Relaxed surfaces of LaS2 (P21/c)

Miller indices refer to the conventional cell with roughly a = 8.2 Å, b = 4.1 Å, c = 8.2 Å, beta = 90.3°. A slab's termination, or an adsorbate's site, needn't be the most stable one. Unless it was free, the lattice is the bulk crystal's, which may come from another functional.

A (100) slab (8 La and 16 S atoms), relaxed in r2SCAN+rVV10:
24
Lattice="4.1273 0 0 0 8.1798 0 0 0 29.8084" pbc="T T F"
S 1.153 3.012 7.759
S 0.911 7.102 7.759
La 3.327 1.084 8.573
La 2.864 5.174 8.573
S 1.457 0.852 10.786
S 3.489 3.217 10.832
S 0.606 4.942 10.786
S 2.702 7.307 10.832
La 1.191 3.012 13.076
La 0.873 7.102 13.076
S 3.15 1.013 13.8
S 3.041 5.103 13.8
S 1.086 3.045 16.009
S 0.977 7.135 16.009
La 3.255 1.046 16.733
La 2.936 5.136 16.733
S 1.425 0.841 18.977
S 3.521 3.206 19.022
S 0.639 4.931 18.977
S 2.67 7.296 19.022
La 1.263 2.974 21.235
La 0.8 7.064 21.235
S 3.217 1.046 22.049
S 2.974 5.135 22.049

A (11-1) slab (16 La and 32 S atoms), relaxed in r2SCAN+rVV10:
48
Lattice="9.1621 0 0 -1.8688 8.9777 0 0 0 29.0655" pbc="T T F"
S 2.042 5.567 7.936
S 3.395 0.415 8.418
La -0.428 6.733 8.657
S 0.081 0.566 9.061
La 1.979 2.983 9.24
S 7.181 0.793 9.481
S 6.01 6.333 9.458
S -0.498 4.117 9.787
La 3.351 7.321 9.801
S 4.178 1.173 10.221
La 6.029 3.667 10.567
S 3.218 4.723 11.171
S 0.434 7.266 11.201
La 6.747 8.366 11.701
S 1.293 1.898 12.011
La 0.31 4.608 12.529
S 7.406 2.176 12.722
S 4.074 7.932 12.73
S 6.795 5.596 12.913
S 5.306 2.348 13.014
La 1.441 8.929 13.263
S 2.287 2.633 13.738
La 4.102 5.249 13.866
S -1.504 8.702 14.494
S 1.36 6.318 14.572
La 6.785 0.793 15.199
S -0.562 3.409 15.327
La 7.578 6.09 15.802
S 5.581 3.693 16.051
S 4.092 0.445 16.153
S 3.481 3.866 16.343
S 4.945 7.088 16.335
La 1.415 1.434 16.536
S 0.432 4.143 17.055
La 2.271 6.654 17.364
S 7.669 1.318 17.895
S -0.578 7.754 17.864
La 4.858 2.375 18.499
S 6.709 4.868 18.845
S 2.223 1.925 19.278
La 5.667 7.698 19.265
S 3.707 5.249 19.584
S 3.008 8.686 19.608
La -0.254 3.058 19.825
S 1.644 5.476 20.005
La 0.284 8.287 20.408
S 7.492 5.627 20.648
S 8.845 0.475 21.13

A (102) slab (12 La and 24 S atoms), relaxed in r2SCAN+rVV10:
36
Lattice="4.1273 0 0 0 18.3162 0 0 0 25.7615" pbc="T T F"
S 3.187 8.66 7.957
S 3.004 17.818 7.957
S 2.386 3.476 8.211
S 3.805 12.634 8.211
La 0.924 1.005 9.162
La 1.14 10.163 9.162
La 3.246 6.192 9.32
La 2.945 15.35 9.32
S 1.301 4.126 9.89
S 0.763 13.284 9.89
S 1.112 7.682 10.715
S 0.951 16.84 10.715
S 3.145 1.447 11.412
S 3.046 10.605 11.412
S 3.49 5.098 12.132
S 2.701 14.256 12.132
La 1.174 2.944 12.854
La 2.954 8.044 12.908
La 0.89 12.102 12.854
La 3.237 17.202 12.908
S 0.637 5.889 13.63
S 1.426 15.047 13.63
S 1.081 0.382 14.35
S 0.983 9.54 14.35
S 3.015 3.305 15.046
S 3.176 12.464 15.046
S 2.826 6.862 15.871
S 3.364 16.02 15.871
La 0.882 4.796 16.441
La 1.182 13.954 16.441
La 2.988 0.824 16.599
La 3.203 9.982 16.599
S 1.742 7.511 17.551
S 0.322 16.669 17.551
S 0.941 2.327 17.805
S 1.123 11.485 17.805

A (112) slab (16 La and 32 S atoms), relaxed in r2SCAN+rVV10:
48
Lattice="9.1701 0 0 -3.7058 11.0143 0 0 0 28.559" pbc="T T F"
S 4.455 10.101 9.418
S -2.6 9.84 9.552
S -0.585 4.48 9.838
La -2.072 6.864 9.789
S 4.277 7.011 9.776
La -0.171 1.71 9.9
S 4.829 4.998 10.117
S 0.404 7.947 10.526
S 5.887 1.834 10.574
S 2.383 2.384 10.614
La 2.008 5.432 10.949
La 0.092 10.777 10.866
La 5.181 9.416 12.205
La 6.942 4.001 12.386
S 8.634 1.389 12.595
S 5.251 1.513 12.564
S 6.652 6.922 12.573
S 2.367 9.674 12.735
S 2.93 7.624 12.995
S -1.392 10.333 13.237
S 3.907 4.575 13.277
S 0.444 4.874 13.295
La 2.089 2.22 13.478
La 0.083 7.858 13.585
La 7.102 0.873 14.974
La 5.096 6.511 15.081
S 6.741 3.857 15.264
S 3.278 4.157 15.283
S 4.871 9.412 15.322
S 4.255 1.108 15.564
S 1.112 10.071 15.824
S 0.533 1.81 15.986
S 1.934 7.218 15.995
S -1.449 7.342 15.964
La 0.243 4.73 16.173
La -1.702 10.33 16.354
La 5.177 3.299 17.61
La 3.387 8.969 17.693
S 4.802 6.348 17.945
S 6.781 0.784 18.033
S 1.298 6.897 17.985
S 2.356 3.733 18.442
S -1.4 4.251 18.721
La -1.815 7.021 18.659
S 2.907 1.721 18.783
La 0.087 1.867 18.77
S -3.09 9.905 19.007
S -0.976 9.645 19.141

A (112) slab (16 La and 32 S atoms), relaxed in r2SCAN+rVV10:
48
Lattice="9.1701 0 0 -3.7058 11.0143 0 0 0 28.559" pbc="T T F"
La -2.154 6.985 9.749
S -2.44 9.926 9.712
S -0.726 4.412 9.823
La -0.458 1.451 9.873
S 4.157 7.189 9.958
S 4.783 5.154 10.139
S 3.212 10.169 10.186
S 5.697 2.198 10.61
S 2.184 2.337 10.556
S 0.381 7.8 10.628
La 0.197 10.702 10.707
La 1.921 5.325 10.867
La 5.142 9.421 12.161
La 6.874 4.053 12.38
S 5.158 1.562 12.529
S 8.6 1.411 12.612
S 6.59 6.932 12.59
S 2.28 9.666 12.989
S 2.91 7.677 13.093
S -1.371 10.3 13.192
S 3.888 4.639 13.288
S 0.432 4.855 13.274
La 2.136 2.173 13.382
La 0.02 7.784 13.537
La 7.165 0.947 15.022
La 5.049 6.558 15.177
S 6.753 3.876 15.286
S 3.297 4.092 15.271
S 4.85 9.446 15.367
S 4.275 1.055 15.466
S 1.199 10.08 15.57
S -1.415 7.32 15.947
S 0.594 1.799 15.969
S 2.027 7.169 16.03
La 0.311 4.678 16.18
La -1.663 10.324 16.398
La 5.264 3.406 17.692
S 6.804 0.932 17.931
S 1.488 6.534 17.949
La 3.282 9.043 17.852
S 5.001 6.394 18.003
S 2.402 3.577 18.42
S 0.267 9.576 18.373
S 3.028 1.542 18.601
S -1.259 4.32 18.736
La -1.527 7.28 18.686
La 0.169 1.746 18.81
S -3.251 9.82 18.847
